Relaxed structures from a DFT study of HfCl4 adsorbed on fluorinated monoclinic ZrO2(001), with 7.5 bridging F per nm²

They can include metastable forms and reference structures, such as a clean host or a free molecule. Learned potentials proposed many of the starting structures, and made any amorphous part.

A slab (Cl4F16HfO56Zr32), relaxed in r2SCAN+rVV10 with the first 28 atoms held:
109
Lattice="10.2553 0 0 0 10.4642 0 0 0 31" pbc="T T F"
F 4.083 1.177 5
F 9.21 1.177 5.001
F 4.082 6.41 5.001
F 9.21 6.41 5
O 4.286 3.775 5.25
O 9.414 3.775 5.249
O 4.287 9.007 5.25
O 9.413 9.007 5.25
F 1.43 0.992 5.605
F 6.557 0.99 5.606
F 1.429 6.222 5.605
F 6.558 6.223 5.606
Zr 3.063 4.962 6.159
Zr 8.192 4.962 6.159
Zr 3.063 10.194 6.159
Zr 8.191 10.194 6.16
Zr 0.015 2.413 6.381
Zr 5.142 2.413 6.381
Zr 0.015 7.645 6.381
Zr 5.143 7.645 6.382
O 1.687 3.578 6.772
O 6.816 3.578 6.772
O 1.687 8.81 6.772
O 6.815 8.811 6.773
O 3.662 1.249 7.48
O 8.789 1.249 7.48
O 3.662 6.481 7.479
O 8.79 6.48 7.48
O 4.072 3.918 7.79
O 9.2 3.918 7.791
O 4.069 9.151 7.805
O 9.201 9.151 7.798
O 0.893 1.599 8.277
O 6.016 1.602 8.285
O 0.893 6.833 8.276
O 6.021 6.834 8.274
Zr 2.494 2.8 8.699
Zr 7.622 2.8 8.699
Zr 2.489 8.037 8.71
Zr 7.618 8.038 8.706
Zr 4.772 0.226 9.145
Zr 9.902 0.225 9.136
Zr 4.765 5.462 9.125
Zr 9.888 5.461 9.129
O 1.28 4.239 9.492
O 6.41 4.242 9.488
O 1.3 9.485 9.501
O 6.425 9.485 9.496
O 3.196 1.337 10.1
O 8.329 1.331 10.089
O 3.196 6.567 10.087
O 8.324 6.569 10.085
O 3.647 3.887 10.372
O 8.772 3.882 10.378
O 3.657 9.121 10.42
O 8.793 9.118 10.396
O 0.439 0.965 10.992
O 5.555 0.959 11.005
O 0.433 6.205 10.972
O 5.563 6.205 10.969
Zr 2.088 5.001 11.325
Zr 7.212 4.987 11.334
Zr 2.097 10.226 11.372
Zr 7.233 10.222 11.368
Zr 4.336 2.422 11.76
Zr 9.448 2.397 11.765
Zr 4.371 7.647 11.781
Zr 9.491 7.66 11.77
O 0.82 3.612 12.182
O 5.946 3.612 12.174
O 0.896 8.794 12.162
O 6.009 8.799 12.159
O 2.751 1.314 12.733
O 7.875 1.311 12.694
O 2.778 6.534 12.691
O 7.917 6.531 12.682
O 3.18 3.981 12.955
O 8.314 3.973 12.968
O 8.363 9.218 13.011
O 3.234 9.217 13.067
O 5.083 1.692 13.704
O 10.223 1.68 13.685
O 5.17 6.845 13.688
O 0.045 6.852 13.694
Zr 1.648 2.818 14.006
Zr 6.812 2.809 14.076
Zr 1.707 7.997 14.079
Zr 6.877 7.993 14.062
Zr 3.791 5.485 14.32
Zr 8.915 5.474 14.318
Zr 3.854 0.272 14.385
Zr 8.886 0.29 14.449
F 5.427 9.39 14.714
F 0.332 4.256 14.833
F 0.29 9.384 14.753
F 5.438 4.254 14.855
O 7.484 1.387 15.208
O 7.693 6.635 15.239
O 2.321 1.337 15.269
O 2.598 6.684 15.253
F 2.789 3.94 15.412
F 7.945 3.978 15.448
F 7.861 9.222 15.48
F 2.647 9.338 15.586
Cl 9.95 0.933 16.842
Cl 4.614 0.664 16.894
Hf 2.126 0.632 17.208
Cl 2.207 2.433 18.642
Cl 1.943 9.203 18.55

A slab (Cl4F16HfO56Zr32), relaxed in r2SCAN+rVV10 with the first 28 atoms held:
109
Lattice="10.2553 0 0 0 10.4642 0 0 0 31" pbc="T T F"
F 4.083 1.177 5
F 9.21 1.177 5.001
F 4.082 6.41 5.001
F 9.21 6.41 5
O 4.286 3.775 5.25
O 9.414 3.775 5.249
O 4.287 9.007 5.25
O 9.413 9.007 5.25
F 1.43 0.992 5.605
F 6.557 0.99 5.606
F 1.429 6.222 5.605
F 6.558 6.223 5.606
Zr 3.063 4.962 6.159
Zr 8.192 4.962 6.159
Zr 3.063 10.194 6.159
Zr 8.191 10.194 6.16
Zr 0.015 2.413 6.381
Zr 5.142 2.413 6.381
Zr 0.015 7.645 6.381
Zr 5.143 7.645 6.382
O 1.687 3.578 6.772
O 6.816 3.578 6.772
O 1.687 8.81 6.772
O 6.815 8.811 6.773
O 3.662 1.249 7.48
O 8.789 1.249 7.48
O 3.662 6.481 7.479
O 8.79 6.48 7.48
O 4.072 3.918 7.791
O 9.2 3.918 7.79
O 4.073 9.151 7.798
O 9.198 9.151 7.805
O 0.889 1.601 8.284
O 6.021 1.599 8.277
O 0.894 6.833 8.273
O 6.02 6.834 8.277
Zr 2.494 2.8 8.7
Zr 7.621 2.801 8.698
Zr 2.49 8.038 8.706
Zr 7.616 8.037 8.71
Zr 4.775 0.226 9.136
Zr 9.9 0.226 9.144
Zr 4.76 5.462 9.129
Zr 9.893 5.462 9.125
O 1.283 4.242 9.488
O 6.408 4.24 9.491
O 1.297 9.485 9.495
O 6.428 9.485 9.501
O 3.201 1.331 10.089
O 8.323 1.338 10.1
O 3.196 6.569 10.085
O 8.324 6.567 10.087
O 3.644 3.882 10.378
O 8.775 3.887 10.372
O 3.665 9.119 10.395
O 8.784 9.121 10.42
O 0.428 0.96 11.004
O 5.567 0.965 10.991
O 0.435 6.205 10.969
O 5.561 6.205 10.972
Zr 2.085 4.988 11.334
Zr 7.216 5.002 11.324
Zr 2.105 10.222 11.367
Zr 7.225 10.226 11.372
Zr 4.321 2.398 11.765
Zr 9.464 2.422 11.76
Zr 9.498 7.647 11.781
Zr 4.364 7.661 11.77
O 0.819 3.613 12.174
O 5.948 3.613 12.182
O 0.881 8.8 12.159
O 6.023 8.795 12.162
O 2.748 1.311 12.694
O 7.879 1.314 12.733
O 2.789 6.532 12.682
O 7.905 6.534 12.691
O 3.187 3.974 12.968
O 8.308 3.982 12.955
O 3.235 9.218 13.011
O 8.362 9.218 13.066
O 5.097 1.681 13.684
O 10.212 1.692 13.702
O 0.043 6.846 13.688
O 5.172 6.854 13.694
Zr 6.776 2.82 14.005
Zr 1.685 2.81 14.076
Zr 1.749 7.994 14.062
Zr 6.835 7.999 14.08
Zr 3.788 5.476 14.318
Zr 8.918 5.486 14.32
Zr 3.758 0.291 14.447
Zr 8.982 0.273 14.385
F 0.298 9.389 14.715
F 5.459 4.256 14.832
F 5.417 9.385 14.755
F 0.31 4.254 14.854
O 2.359 1.389 15.208
O 2.565 6.636 15.238
O 7.45 1.339 15.269
O 7.725 6.685 15.253
F 7.915 3.941 15.411
F 2.817 3.98 15.448
F 2.733 9.224 15.479
F 7.775 9.338 15.584
Cl 4.825 0.943 16.841
Cl 9.744 0.669 16.892
Hf 7.256 0.645 17.209
Cl 7.337 2.45 18.637
Cl 7.078 9.218 18.554

A slab (Cl4F16HfO56Zr32), relaxed in r2SCAN+rVV10 with the first 28 atoms held:
109
Lattice="10.2553 0 0 0 10.4642 0 0 0 31" pbc="T T F"
F 4.083 1.177 5
F 9.21 1.177 5.001
F 4.082 6.41 5.001
F 9.21 6.41 5
O 4.286 3.775 5.25
O 9.414 3.775 5.249
O 4.287 9.007 5.25
O 9.413 9.007 5.25
F 1.43 0.992 5.605
F 6.557 0.99 5.606
F 1.429 6.222 5.605
F 6.558 6.223 5.606
Zr 3.063 4.962 6.159
Zr 8.192 4.962 6.159
Zr 3.063 10.194 6.159
Zr 8.191 10.194 6.16
Zr 0.015 2.413 6.381
Zr 5.142 2.413 6.381
Zr 0.015 7.645 6.381
Zr 5.143 7.645 6.382
O 1.687 3.578 6.772
O 6.816 3.578 6.772
O 1.687 8.81 6.772
O 6.815 8.811 6.773
O 3.662 1.249 7.48
O 8.789 1.249 7.48
O 3.662 6.481 7.479
O 8.79 6.48 7.48
O 4.072 3.918 7.79
O 9.201 3.918 7.791
O 4.069 9.151 7.805
O 9.201 9.151 7.798
O 0.893 1.599 8.277
O 6.016 1.602 8.285
O 0.893 6.833 8.277
O 6.021 6.834 8.274
Zr 2.494 2.8 8.698
Zr 7.622 2.8 8.699
Zr 2.488 8.037 8.709
Zr 7.618 8.038 8.706
Zr 4.772 0.226 9.144
Zr 9.902 0.225 9.135
Zr 4.765 5.462 9.125
Zr 9.888 5.461 9.128
O 1.28 4.24 9.491
O 6.411 4.242 9.487
O 1.3 9.485 9.5
O 6.425 9.485 9.495
O 3.195 1.337 10.1
O 8.329 1.331 10.089
O 3.196 6.567 10.087
O 8.324 6.569 10.085
O 3.647 3.887 10.372
O 8.772 3.881 10.378
O 3.657 9.12 10.42
O 8.793 9.118 10.396
O 0.439 0.964 10.992
O 5.554 0.958 11.006
O 0.433 6.204 10.973
O 5.562 6.204 10.97
Zr 2.087 5.001 11.324
Zr 7.212 4.987 11.333
Zr 2.096 10.226 11.371
Zr 7.233 10.222 11.367
Zr 4.336 2.422 11.76
Zr 9.447 2.397 11.765
Zr 4.37 7.647 11.78
Zr 9.491 7.66 11.77
O 0.82 3.611 12.181
O 5.947 3.611 12.173
O 0.896 8.793 12.161
O 6.01 8.798 12.158
O 2.751 1.313 12.733
O 7.875 1.311 12.694
O 2.777 6.533 12.691
O 7.916 6.531 12.682
O 3.18 3.981 12.955
O 8.314 3.973 12.968
O 8.363 9.218 13.011
O 3.234 9.217 13.067
O 5.082 1.694 13.704
O 10.223 1.681 13.685
O 5.169 6.847 13.69
O 0.044 6.853 13.695
Zr 1.647 2.818 14.005
Zr 6.812 2.808 14.076
Zr 1.707 7.997 14.079
Zr 6.877 7.993 14.061
Zr 3.79 5.485 14.32
Zr 8.914 5.475 14.318
Zr 3.853 0.272 14.383
Zr 8.886 0.29 14.45
F 5.429 9.395 14.71
F 0.332 4.257 14.831
F 0.293 9.387 14.752
F 5.439 4.255 14.853
O 7.484 1.387 15.209
O 7.691 6.634 15.239
O 2.319 1.336 15.269
O 2.596 6.683 15.253
F 2.788 3.939 15.411
F 7.945 3.978 15.448
F 7.862 9.221 15.48
F 2.65 9.337 15.586
Cl 9.949 0.937 16.841
Cl 4.613 0.667 16.894
Hf 2.125 0.631 17.207
Cl 1.936 9.2 18.545
Cl 2.209 2.428 18.645
